Relaxed surfaces of Sc3Ge7 (Cmmm)

Miller indices refer to the conventional cell with roughly a = 3.8 Å, b = 23.8 Å, c = 3.9 Å. A slab's termination, or an adsorbate's site, needn't be the most stable one. Unless it was free, the lattice is the bulk crystal's, which may come from another functional.

A (151) slab (35 Ge and 15 Sc atoms), relaxed in PBEsol:
50
Lattice="5.461 0 0 1.2554 13.6291 0 0 0 24.6812" pbc="T T F"
Ge 5.422 1.226 7.274
Ge 1.314 9.158 7.329
Ge 2.59 12.409 7.524
Ge 1.331 3.828 7.607
Ge 4.013 3.844 7.617
Sc 2.566 6.471 7.629
Ge 5.326 12.4 7.56
Sc 2.689 1.335 7.665
Ge 5.315 7.168 7.667
Sc 3.992 9.745 7.81
Sc 5.407 5.183 9.799
Ge 4.016 7.83 9.807
Ge 1.339 2.613 9.927
Ge 4.091 2.591 9.923
Ge 2.558 11.007 9.891
Ge 5.361 10.988 9.926
Ge 3.993 13.494 9.889
Sc 0.011 0.013 10.015
Sc 1.259 8.4 10.113
Ge 2.666 5.681 10.189
Sc 2.736 3.804 12.216
Ge 1.332 6.543 12.215
Ge 1.397 1.232 12.339
Ge 2.703 9.658 12.319
Ge 5.408 9.663 12.342
Ge 1.299 12.262 12.341
Sc 4.03 12.262 12.341
Ge 4.102 1.236 12.362
Ge 5.472 4.351 12.467
Sc 4.069 7.091 12.465
Ge 4.138 5.214 14.492
Sc 5.545 2.495 14.568
Sc 1.332 10.882 14.666
Ge 2.713 8.304 14.759
Ge 5.465 8.282 14.755
Ge 4.067 11.03 14.792
Ge 2.699 13.536 14.755
Ge 5.502 13.517 14.791
Ge 2.788 3.064 14.875
Sc 1.398 5.712 14.883
Sc 2.812 1.15 16.871
Ge 1.49 3.727 17.015
Sc 4.115 9.559 17.016
Sc 4.238 4.424 17.053
Ge 2.791 7.05 17.064
Ge 5.473 7.067 17.075
Ge 2.734 12.123 17.122
Ge 5.47 12.115 17.158
Ge 5.491 1.736 17.352
Ge 1.382 9.668 17.407

A (010) slab (7 Ge and 3 Sc atoms), relaxed in PBEsol with the first 3 atoms held:
10
Lattice="3.8303 0 0 0 3.8924 0 0 0 24.5524" pbc="T T F"
Sc 1.915 1.946 10.417
Ge 1.915 0 12.562
Ge 0 1.946 12.577
Sc 0 1.946 7.766
Ge 1.915 0 8.004
Ge 0 0 9.866
Sc 0 0 14.728
Ge 1.915 1.946 15.187
Ge 0 1.946 17.178
Ge 1.915 0 17.255

A (130) slab (56 Ge and 24 Sc atoms), relaxed in PBEsol:
80
Lattice="7.7849 0 0 0 13.1217 0 0 0 28.6745" pbc="T T F"
Ge 5.839 1.699 7.645
Ge 3.897 6.46 8.007
Ge 7.78 6.46 8.007
Ge 5.839 11.119 8.119
Ge 1.946 11.172 8.149
Ge 0.065 2.965 8.529
Ge 3.828 2.965 8.529
Sc 1.946 8.22 8.959
Sc 5.839 8.22 8.974
Sc 3.936 0.011 9.201
Sc 7.742 0.011 9.201
Sc 5.839 4.805 9.396
Sc 1.946 4.862 9.402
Ge 0.004 10.204 9.557
Ge 3.889 10.204 9.557
Ge 1.946 1.896 10.014
Ge 5.839 2.016 10.238
Ge 3.9 6.8 10.449
Ge 7.778 6.8 10.449
Ge 1.946 12.074 10.746
Ge 5.839 12.037 10.775
Ge 0 4.457 11.388
Ge 3.892 4.457 11.388
Ge 1.946 9.389 11.605
Ge 5.839 9.379 11.619
Ge 0.025 1.136 11.884
Ge 3.867 1.136 11.884
Sc 1.946 6.636 12.443
Sc 5.839 6.619 12.434
Sc 0.01 11.429 12.603
Sc 3.882 11.429 12.603
Sc 1.946 3.071 12.808
Sc 5.839 3.098 12.842
Ge 3.895 8.599 13.295
Ge 7.783 8.599 13.295
Ge 1.946 0.315 13.597
Ge 5.839 0.334 13.561
Ge 0.002 5.208 13.854
Ge 3.89 5.208 13.854
Ge 1.946 10.602 14.34
Ge 5.839 10.61 14.334
Ge 3.895 2.883 14.82
Ge 7.783 2.883 14.82
Ge 1.946 7.757 15.113
Ge 5.839 7.775 15.078
Ge 0.002 12.613 15.38
Ge 3.89 12.613 15.38
Sc 1.946 4.992 15.832
Sc 5.839 5.019 15.866
Sc 3.903 9.783 16.071
Sc 7.775 9.783 16.071
Sc 1.946 1.471 16.24
Sc 5.839 1.454 16.231
Ge 3.917 6.954 16.79
Ge 7.76 6.954 16.79
Ge 1.946 11.833 17.056
Ge 5.839 11.823 17.07
Ge 0 3.633 17.287
Ge 3.892 3.633 17.287
Ge 5.839 9.138 17.928
Ge 1.946 9.175 17.899
Ge 0.007 1.29 18.226
Ge 3.885 1.29 18.226
Ge 1.946 6.074 18.436
Ge 5.839 6.194 18.661
Ge 3.896 11.008 19.117
Ge 7.781 11.008 19.117
Sc 5.839 3.228 19.272
Sc 1.946 3.285 19.279
Sc 0.043 8.079 19.473
Sc 3.849 8.079 19.473
Sc 1.946 12.992 19.701
Sc 5.839 12.992 19.716
Ge 3.957 5.126 20.145
Ge 7.72 5.126 20.145
Ge 5.839 10.04 20.525
Ge 1.946 10.093 20.556
Ge 0.004 1.631 20.667
Ge 3.888 1.631 20.667
Ge 1.946 6.392 21.03

A (041) slab (56 Ge and 24 Sc atoms), relaxed in PBEsol:
80
Lattice="7.6606 0 0 -1.9152 14.1341 0 0 0 27.8952" pbc="T T F"
Ge 3.83 12.416 7.74
Ge 1.918 1.875 7.81
Ge 5.74 1.931 7.754
Sc 1.916 4.789 8.525
Sc 5.744 4.811 8.519
Ge 1.914 7.732 8.48
Ge 5.747 7.723 8.481
Ge 1.84 11.226 8.766
Ge 5.816 11.23 8.775
Sc 3.872 0.035 9.144
Sc 7.619 0.035 9.14
Ge -0.004 2.911 9.149
Ge 3.833 2.914 9.16
Ge 0.005 6.479 9.515
Ge 3.825 6.484 9.518
Sc -0.003 9.386 9.871
Sc 3.832 9.428 9.856
Ge 0 12.369 10.201
Ge 3.828 12.24 10.372
Ge 1.914 1.24 10.584
Ge 5.746 1.275 10.616
Ge 1.914 4.05 11.145
Ge 5.746 4.065 11.146
Sc 1.918 6.94 11.538
Sc 5.743 6.949 11.532
Ge 1.909 9.966 11.808
Ge 5.751 9.964 11.819
Ge 1.903 13.391 11.946
Ge 5.757 13.389 11.943
Sc 0.007 2.159 12.351
Sc 3.824 2.163 12.352
Ge -0.001 5.094 12.659
Ge 3.832 5.098 12.661
Ge -0.001 8.548 12.782
Ge 3.83 8.565 12.769
Sc 3.83 11.539 13.143
Sc 0 11.556 13.109
Ge 5.745 0.246 13.54
Ge 1.915 0.257 13.562
Ge 5.746 3.226 13.944
Ge 1.914 3.205 13.951
Ge 5.745 6.175 14.333
Ge 1.915 6.186 14.355
Sc 1.915 9.027 14.753
Sc 5.746 9.009 14.786
Ge 1.915 12.001 15.127
Ge 5.746 12.018 15.114
Ge 0.001 1.338 15.237
Ge 3.828 1.334 15.234
Sc -0.007 4.273 15.545
Sc 3.837 4.269 15.543
Ge 3.843 7.174 15.949
Ge -0.012 7.177 15.952
Ge -0.005 10.602 16.077
Ge 3.836 10.6 16.088
Sc 0.002 13.617 16.363
Sc 3.827 13.626 16.358
Ge 1.915 2.366 16.75
Ge 5.747 2.381 16.75
Ge 1.914 5.157 17.279
Ge 5.746 5.192 17.311
Ge 1.918 8.326 17.523
Ge 5.746 8.196 17.694
Sc 1.913 11.138 18.039
Sc 5.748 11.179 18.024
Ge 1.921 14.082 18.377
Ge 5.74 14.087 18.38
Ge 0.004 3.521 18.747
Ge 3.827 3.517 18.735
Sc 0.042 6.397 18.755
Sc 3.789 6.397 18.751
Ge -0.071 9.336 19.121
Ge 3.906 9.339 19.13
Sc 1.916 1.62 19.376
Sc 5.745 1.642 19.37
Ge -0.001 12.843 19.415
Ge 3.832 12.833 19.416
Ge 1.921 4.501 20.141
Ge 5.742 4.556 20.085
Ge 1.916 8.15 20.155

A (131) slab (70 Ge and 30 Sc atoms), relaxed in PBEsol:
100
Lattice="5.461 0 0 2.5987 24.9751 0 0 0 27.7958" pbc="T T F"
Ge 5.372 24.903 7.514
Sc 2.641 24.884 7.641
Ge 4.042 22.411 7.94
Ge 6.745 22.423 7.896
Ge 5.518 9.738 8.142
Ge 2.736 9.786 8.111
Ge 1.425 6.75 8.33
Ge 5.441 19.216 8.299
Sc 4.108 7.365 8.665
Sc 2.667 19.856 8.656
Ge 5.432 4.824 9.02
Ge 3.99 17.315 8.982
Sc 2.691 4.195 9.061
Sc 6.708 16.659 9.057
Ge 1.398 1.675 9.277
Ge 4.127 1.707 9.258
Ge 4.104 11.674 9.488
Ge 2.673 14.087 9.544
Ge 5.452 14.091 9.506
Sc 1.365 11.563 9.965
Ge 2.65 23.895 10.07
Sc 5.385 24.017 10.19
Ge 6.698 21.468 10.449
Ge 4.037 21.458 10.496
Ge 2.686 8.957 10.583
Ge 5.43 8.96 10.624
Ge 4.123 5.894 10.992
Ge 2.685 18.354 10.977
Sc 1.352 6.495 11.216
Sc 5.389 18.965 11.166
Sc 5.504 3.271 11.46
Sc 4.06 15.762 11.454
Ge 2.769 3.857 11.731
Ge 6.788 16.322 11.724
Ge 1.44 0.821 11.948
Ge 4.144 0.811 11.951
Ge 5.45 13.297 12.043
Ge 2.724 13.283 12.061
Ge 1.407 10.741 12.513
Sc 4.136 10.743 12.484
Ge 5.432 23.135 12.724
Sc 2.705 23.151 12.684
Ge 4.09 20.612 13.142
Ge 6.843 20.605 13.093
Ge 2.772 8.091 13.237
Ge 5.514 8.094 13.247
Ge 1.426 5.042 13.56
Ge 5.459 17.532 13.566
Sc 2.73 18.124 13.736
Sc 4.149 5.638 13.758
Sc 2.831 2.373 14.038
Sc 6.849 14.862 14.06
Ge 5.554 2.968 14.236
Ge 4.12 15.454 14.229
Ge 4.065 24.892 14.549
Ge 6.807 24.895 14.559
Ge 2.735 12.381 14.702
Ge 5.488 12.374 14.653
Sc 1.413 9.835 15.111
Ge 4.147 9.851 15.072
Ge 2.71 22.245 15.283
Sc 5.443 22.243 15.312
Ge 6.855 19.703 15.735
Ge 2.836 7.199 15.845
Ge 5.54 7.19 15.847
Ge 4.128 19.689 15.753
Ge 4.211 4.154 16.065
Ge 2.79 16.664 16.072
Sc 1.476 4.74 16.336
Sc 5.519 17.224 16.342
Sc 0.167 1.516 16.58
Sc 4.189 14.021 16.63
Ge 2.857 2.117 16.804
Ge 6.894 14.632 16.819
Ge 4.149 24.026 17.172
Ge 6.892 24.029 17.213
Ge 2.88 11.518 17.346
Ge 5.542 11.528 17.299
Sc 4.194 8.969 17.605
Ge 1.468 9.091 17.726
Sc 2.753 21.423 17.83
Ge 4.126 18.895 18.29
Ge 6.905 18.899 18.252
Ge 5.474 21.312 18.307
Ge 2.853 6.304 18.537
Ge 5.582 6.336 18.519
Sc 4.289 3.816 18.734
Sc 2.871 16.327 18.739
Ge 1.548 3.187 18.776
Ge 5.588 15.671 18.814
Sc 2.872 0.646 19.131
Sc 1.451 13.13 19.14
Ge 5.555 1.261 19.466
Ge 4.138 13.77 19.497
Ge 4.061 23.248 19.654
Ge 6.843 23.2 19.685
Ge 2.834 10.563 19.9
Ge 5.537 10.575 19.856
Sc 1.477 8.102 20.155
Ge 4.207 8.083 20.282

A (191) slab (42 Ge and 18 Sc atoms), relaxed in PBEsol:
60
Lattice="5.461 0 0 1.1676 17.0325 0 0 0 25.7389" pbc="T T F"
Ge 1.163 7.447 7.474
Ge 3.933 7.47 7.475
Sc 3.86 0.023 7.818
Ge 1.14 0.32 7.906
Ge 5.277 9.881 7.853
Ge 2.558 2.417 8.139
Sc 2.54 9.86 8.243
Sc 5.312 2.816 8.817
Ge 1.136 12.311 8.846
Ge 3.88 12.329 8.85
Ge 1.207 5.368 9.118
Ge 3.918 5.39 9.052
Sc 2.409 14.852 9.479
Ge 5.149 15.251 9.815
Ge 2.572 7.767 9.913
Sc 5.301 7.947 10.136
Ge 5.318 0.42 10.208
Sc 2.549 0.865 10.601
Ge 1.149 10.457 10.717
Ge 3.904 10.455 10.705
Ge 1.256 3.368 11.205
Ge 3.909 3.385 11.205
Sc 5.23 12.91 11.391
Ge 5.314 5.775 11.756
Ge 2.495 13.299 11.758
Sc 2.582 5.905 11.902
Ge 3.818 15.501 12.04
Sc 1.093 15.941 12.479
Ge 1.194 8.422 12.638
Ge 3.944 8.418 12.674
Ge 1.317 1.424 13.101
Ge 4.028 1.429 13.065
Sc 2.586 10.938 13.26
Ge 5.322 11.378 13.699
Sc 5.39 3.942 13.837
Ge 2.658 4.071 13.983
Ge 1.184 13.58 13.981
Sc 3.909 13.969 14.348
Ge 1.255 6.478 14.534
Ge 4.063 6.462 14.534
Ge 2.529 16.422 15.022
Ge 5.235 16.424 15.034
Sc 5.423 8.982 15.138
Ge 2.653 9.426 15.531
Sc 2.671 1.899 15.603
Ge 5.4 2.079 15.826
Ge 3.99 11.628 15.924
Sc 1.269 12.026 16.26
Ge 1.304 4.479 16.621
Ge 4.054 4.457 16.687
Sc 2.66 7.03 16.922
Ge 5.259 14.55 16.889
Ge 2.543 14.568 16.893
Sc 6.599 17.019 17.496
Ge 5.414 7.429 17.6
Ge 1.371 9.527 17.833
Sc 4.111 9.823 17.92
Ge 3.862 16.998 17.886
Ge 1.348 2.399 18.265
Ge 4.038 2.377 18.264

A (171) slab (35 Ge and 15 Sc atoms), relaxed in PBEsol with the first 19 atoms held:
50
Lattice="5.461 0 0 -1.519 15.1814 0 0 0 25.2184" pbc="T T F"
Ge -0.176 10.795 10.995
Ge 1.168 12.978 11.006
Sc 3.898 13.469 11.404
Ge 1.299 0.825 11.703
Ge 4.03 0.813 11.693
Sc -0.088 3.437 12.061
Ge 2.643 3.437 12.061
Ge 3.986 6.048 12.42
Ge 1.255 6.06 12.429
Sc -0.132 8.586 12.719
Ge 2.599 9.077 13.116
Ge 3.942 11.26 13.128
Sc 1.211 11.751 13.525
Ge -0.176 14.276 13.814
Ge 2.555 14.288 13.824
Ge -0.044 1.718 14.183
Sc 2.687 1.718 14.183
Ge 1.299 4.33 14.541
Ge 4.03 4.342 14.551
Ge 1.259 4.392 7.496
Ge 3.948 4.397 7.47
Ge 2.592 6.83 7.51
Sc -0.143 6.899 7.898
Ge 1.185 9.422 8.182
Ge 3.937 9.4 8.187
Sc -0.272 11.998 8.612
Ge 2.477 12.644 8.787
Ge 3.936 14.667 8.794
Sc 1.152 15.169 9.34
Ge 1.266 2.548 9.387
Ge 4.014 2.543 9.407
Ge -0.105 5.051 9.851
Sc 2.626 5.235 10.037
Ge 1.221 7.806 10.253
Ge 3.924 7.814 10.27
Sc 2.551 10.345 10.605
Sc 2.695 6.88 14.83
Ge -0.072 7.39 15.177
Ge 1.278 9.595 15.303
Sc 4.013 10.087 15.589
Ge 2.583 12.715 15.943
Ge -0.16 12.755 15.942
Sc 5.425 0.046 16.261
Ge 2.7 0.086 16.725
Ge 1.346 2.551 16.68
Ge 4.059 2.576 16.663
Sc -0.056 5.175 16.859
Ge 4.109 7.776 17.429
Ge 2.707 5.63 17.465
Sc 1.392 8.041 17.505

A (131) slab (35 Ge and 15 Sc atoms), relaxed in PBEsol with the first 18 atoms held:
50
Lattice="5.461 0 0 -1.4311 12.4875 0 0 0 27.4218" pbc="T T F"
Sc 1.343 11.592 11.684
Ge 4.074 11.592 11.684
Ge 0 9 12.229
Ge 2.73 9.014 12.234
Ge 4.118 5.929 12.608
Sc 1.387 6.526 12.816
Sc 0.044 3.275 13.132
Ge 2.774 3.873 13.339
Ge 1.431 0.802 13.718
Ge 4.162 0.787 13.713
Ge 1.387 10.697 14.263
Sc 4.118 10.697 14.263
Ge 0.044 8.119 14.814
Ge 2.774 8.104 14.808
Ge 1.431 5.034 15.187
Sc 4.162 5.631 15.395
Sc 2.818 2.38 15.711
Ge 0.088 2.977 15.919
Ge 4.046 7.619 7.426
Sc 1.275 8.164 7.842
Ge 2.638 5.682 8.113
Sc -0.134 5.01 8.158
Ge 1.336 2.427 8.575
Ge 4.089 2.39 8.59
Ge 1.29 12.24 8.704
Sc 4.021 12.443 9.171
Ge -0.112 9.957 9.531
Ge 2.684 9.962 9.486
Ge 1.332 6.746 10.093
Sc 4.044 7.388 10.272
Sc 2.725 4.148 10.543
Ge -0.012 4.689 10.802
Ge 1.391 1.661 11.09
Ge 4.097 1.676 11.116
Ge 0.077 12.389 16.375
Ge 2.752 12.393 16.382
Sc 1.422 9.775 16.794
Ge 4.15 9.958 16.912
Ge 0.089 7.222 17.372
Ge 2.792 7.249 17.405
Ge 4.231 4.063 17.943
Sc 1.498 4.711 17.961
Sc 0.107 1.495 18.226
Ge 2.799 2.101 18.581
Ge 2.758 11.436 18.947
Ge 0.049 11.431 18.961
Sc 4.19 8.899 19.349
Ge 1.464 8.87 19.694
Ge 0.088 6.424 19.808
Ge 2.848 6.409 19.843

A (1 11 1) slab (49 Ge and 21 Sc atoms), relaxed in PBEsol with the first 30 atoms held:
70
Lattice="5.461 0 0 -1.6068 19.0956 0 0 0 27.5501" pbc="T T F"
Ge -0.176 11.705 11.32
Ge -0.264 18.766 11.47
Ge 2.467 18.776 11.482
Ge 1.255 6.77 11.667
Ge 3.986 6.76 11.655
Ge 1.168 13.831 11.816
Sc 3.898 14.221 12.313
Ge -0.044 2.147 12.412
Sc 2.687 2.147 12.412
Sc -0.132 9.168 12.51
Ge 2.599 9.558 13.007
Ge -0.22 16.629 13.168
Ge 2.511 16.62 13.156
Ge 1.299 4.613 13.341
Ge 4.03 4.623 13.354
Ge 3.942 11.684 13.503
Sc 1.211 12.074 14
Sc 0 0 14.098
Ge 2.73 0 14.098
Sc 2.643 7.021 14.197
Ge -0.088 7.412 14.694
Ge -0.176 14.473 14.843
Ge 2.555 14.482 14.855
Ge 1.343 2.476 15.04
Ge 4.074 2.467 15.028
Ge 1.255 9.537 15.189
Sc 3.986 9.928 15.686
Sc 1.168 16.949 15.785
Ge 3.898 16.949 15.785
Sc -0.044 4.874 15.883
Sc 2.36 15.825 7.788
Ge -0.371 16.123 7.894
Ge 1.251 4.092 8.124
Ge 4.015 4.096 8.136
Ge 1.062 18.173 8.339
Ge -0.095 6.436 8.746
Sc 3.799 18.485 9.021
Sc 2.63 6.432 9.133
Sc -0.257 13.65 9.344
Ge 1.293 1.867 9.643
Ge 4.015 1.886 9.586
Ge 2.477 13.767 9.558
Ge 1.256 8.795 9.959
Ge 3.974 8.81 9.962
Ge 3.81 15.964 10.192
Ge 2.657 4.178 10.586
Sc 1.071 16.367 10.643
Sc -0.074 4.33 10.829
Sc 2.545 11.268 10.892
Ge 2.668 5.294 16.324
Ge -0.136 12.271 16.573
Ge 2.617 12.265 16.589
Ge 1.386 0.283 16.787
Ge 4.124 0.281 16.847
Ge 4.038 7.418 16.934
Sc 1.315 7.785 17.321
Sc 3.93 14.727 17.34
Sc 2.704 2.773 17.485
Ge 1.192 15 17.692
Ge -0.016 3.078 18.179
Ge -0.129 10.228 18.257
Ge 2.594 10.223 18.262
Ge 1.398 5.148 18.619
Ge -0.184 17.238 18.624
Ge 2.584 17.223 18.553
Sc 4.14 5.432 18.748
Sc 1.215 12.63 19.039
Ge 3.937 12.627 19.391
Ge -0.18 14.961 20.051
Ge 2.587 14.98 20.072

A (130) slab (28 Ge and 12 Sc atoms), relaxed in PBEsol with the first 15 atoms held:
40
Lattice="3.8924 0 0 0 13.1217 0 0 0 28.1864" pbc="T T F"
Ge 1.946 9.417 11.628
Ge 0 1.203 11.888
Sc 1.946 6.637 12.404
Sc 0 11.445 12.615
Sc 1.946 3.131 12.827
Ge 0 8.565 13.343
Ge 1.946 0.35 13.603
Ge 0 5.23 13.849
Ge 1.946 10.606 14.337
Ge 0 2.86 14.825
Ge 1.946 7.74 15.072
Ge 0 12.647 15.331
Sc 1.946 4.96 15.848
Sc 0 9.767 16.059
Sc 1.946 1.453 16.27
Ge 1.946 1.738 7.6
Ge 0 6.466 7.983
Ge 1.946 11.165 8.163
Ge 0 3.187 8.343
Sc 1.946 8.238 8.969
Sc 0 0.036 9.2
Sc 1.946 4.848 9.416
Ge 0 10.229 9.606
Ge 1.946 1.985 10.237
Ge 0 6.826 10.425
Ge 1.946 12.097 10.777
Ge 0 4.485 11.394
Ge 0 6.901 16.792
Ge 1.946 11.815 17.043
Ge 0 3.669 17.32
Ge 1.946 9.115 17.89
Ge 0 1.317 18.248
Ge 1.946 6.123 18.653
Ge 0 11.022 19.066
Sc 1.946 3.269 19.288
Sc 0 8.096 19.483
Sc 1.946 12.999 19.703
Ge 0 5.321 20.144
Ge 1.946 10.078 20.485
Ge 0 1.633 20.689

A (170) slab (70 Ge and 30 Sc atoms), relaxed in PBEsol:
100
Lattice="7.7849 0 0 0 17.8575 0 0 0 27.5651" pbc="T T F"
Ge 0.018 5.748 7.664
Ge 3.875 5.748 7.664
Ge 1.946 16.287 7.671
Ge 1.946 0.964 7.898
Ge 5.839 1.073 8.036
Ge 3.904 11.621 8.076
Ge 7.774 11.621 8.076
Sc 5.839 3.846 8.344
Sc 1.946 3.789 8.358
Sc 0.067 14.444 8.834
Sc 3.826 14.444 8.834
Ge 3.992 17.395 9.007
Ge 7.685 17.395 9.007
Ge 5.839 10.048 9.138
Sc 1.946 7.077 9.196
Sc 5.839 7.084 9.192
Ge 1.946 10.038 9.173
Ge 1.946 12.674 9.623
Ge 5.839 12.739 9.59
Ge 3.926 2.655 9.951
Ge 7.752 2.655 9.951
Ge 3.896 5.213 10.088
Ge 7.782 5.213 10.088
Ge 5.839 15.867 10.34
Ge 1.946 15.849 10.471
Ge 0.002 8.584 10.727
Ge 3.89 8.584 10.727
Sc 1.946 0.804 10.776
Sc 5.839 0.85 10.93
Sc 3.907 11.517 11.201
Sc 7.77 11.517 11.201
Ge 3.899 14.428 11.628
Ge 7.778 14.428 11.628
Sc 1.946 4.269 11.832
Sc 5.839 4.267 11.821
Ge 1.946 7.158 12.083
Ge 5.839 7.16 12.084
Ge 1.946 9.982 12.346
Ge 5.839 9.973 12.345
Ge 0.01 2.395 12.52
Ge 3.883 2.395 12.52
Ge 0.012 17.696 12.535
Ge 3.881 17.696 12.535
Ge 1.946 12.978 12.894
Ge 5.839 12.962 12.9
Sc 1.946 15.848 13.301
Sc 5.839 15.838 13.276
Ge 0.002 5.714 13.44
Ge 3.89 5.714 13.44
Sc 0 8.627 13.783
Sc 3.892 8.627 13.783
Ge 3.895 11.539 14.125
Ge 7.782 11.539 14.125
Sc 1.946 1.415 14.289
Sc 5.839 1.405 14.264
Ge 1.946 4.291 14.665
Ge 5.839 4.275 14.671
Ge 3.902 14.858 15.045
Ge 7.775 14.858 15.045
Ge 3.904 17.414 15.03
Ge 7.773 17.414 15.03
Ge 1.946 7.28 15.22
Ge 5.839 7.271 15.219
Ge 1.946 10.093 15.481
Ge 5.839 10.095 15.482
Sc 1.946 12.986 15.744
Sc 5.839 12.984 15.733
Ge 0.007 2.825 15.937
Ge 3.886 2.825 15.937
Sc 0.015 5.736 16.365
Sc 3.878 5.736 16.365
Sc 1.946 16.403 16.635
Ge 3.895 8.669 16.838
Ge 7.783 8.669 16.838
Sc 5.839 16.449 16.789
Ge 5.839 1.404 17.094
Ge 1.946 1.386 17.225
Ge 0.003 12.04 17.477
Ge 3.889 12.04 17.477
Ge 0.033 14.598 17.614
Ge 3.859 14.598 17.614
Ge 5.839 4.579 17.942
Ge 1.946 4.514 17.975
Ge 1.946 7.205 18.427
Ge 5.839 7.215 18.392
Sc 1.946 10.169 18.373
Sc 5.839 10.176 18.369
Ge 0.099 17.715 18.558
Ge 3.793 17.715 18.558
Sc 3.959 2.809 18.731
Sc 7.718 2.809 18.731
Sc 1.946 13.407 19.221
Sc 5.839 13.464 19.207
Ge 0.011 5.632 19.489
Ge 3.881 5.632 19.489
Ge 1.946 16.18 19.529
Ge 5.839 16.289 19.667
Ge 5.839 0.966 19.894
Ge 3.91 11.505 19.901
Ge 7.767 11.505 19.901

A (041) slab (28 Ge and 12 Sc atoms), relaxed in PBEsol with the first 16 atoms held:
40
Lattice="3.8303 0 0 -1.9152 14.1341 0 0 0 27.5213" pbc="T T F"
Sc 1.915 6.901 11.516
Ge 1.915 9.922 11.854
Ge 1.915 13.324 11.941
Sc 0 2.144 12.323
Ge 0 5.098 12.706
Ge 0 8.5 12.792
Sc 0 11.521 13.13
Ge 1.915 0.249 13.574
Ge 1.915 3.216 13.948
Ge 1.915 6.183 14.322
Sc 1.915 9.045 14.765
Ge 1.915 12.066 15.103
Ge 0 1.334 15.19
Sc 0 4.288 15.572
Ge 0 7.242 15.954
Ge 0 10.644 16.041
Ge 0 12.436 7.654
Ge 1.915 1.899 7.801
Sc 1.915 4.793 8.518
Ge 1.915 7.706 8.461
Ge 1.915 11.099 8.681
Sc 0 0.019 9.128
Ge 0 2.91 9.203
Ge 0 6.472 9.513
Sc 0 9.397 9.878
Ge 0 12.294 10.354
Ge 1.915 1.226 10.596
Ge 1.915 4.043 11.149
Sc 0 13.64 16.369
Ge 1.915 2.393 16.742
Ge 1.915 5.255 17.278
Ge 1.915 8.312 17.669
Sc 1.915 11.152 18.001
Ge 1.915 14.071 18.394
Ge 0 3.503 18.674
Sc 0 6.396 18.787
Ge 0 9.157 19.164
Sc 1.915 1.626 19.365
Ge 0 12.81 19.41
Ge 1.915 4.504 20.058
